Relaxed surfaces of BrTaC3Nb8P5S (P3m1)

Miller indices refer to the conventional cell with roughly a = 3.3 Å, c = 30.3 Å. A slab's termination, or an adsorbate's site, needn't be the most stable one. Unless it was free, the lattice is the bulk crystal's, which may come from another functional.

A (0001) slab (1 Br, 3 C, 8 Nb, 5 P, 1 S and 1 Ta atoms), relaxed in r2SCAN+D4 with the first 13 atoms held:
19
Lattice="3.3079 0 0 -1.654 2.8647 0 0 0 42.1988" pbc="T T F"
Nb 1.654 0.955 11.724
P 0 1.91 13.449
Nb 1.654 0.955 15.085
P 0 1.91 16.709
Nb 1.654 0.955 18.468
C 0 0 19.608
Nb 0 1.91 20.749
P 1.654 0.955 22.507
Nb 0 1.91 24.13
P 1.654 0.955 25.753
Nb 0 1.91 27.511
C 0 0 28.653
Nb 1.654 0.955 29.806
Br 0 0 7.41
Ta 0 1.91 9.419
C 0 0 10.496
P 0 1.91 31.538
Nb 1.654 0.955 33.184
S 0 1.91 34.754
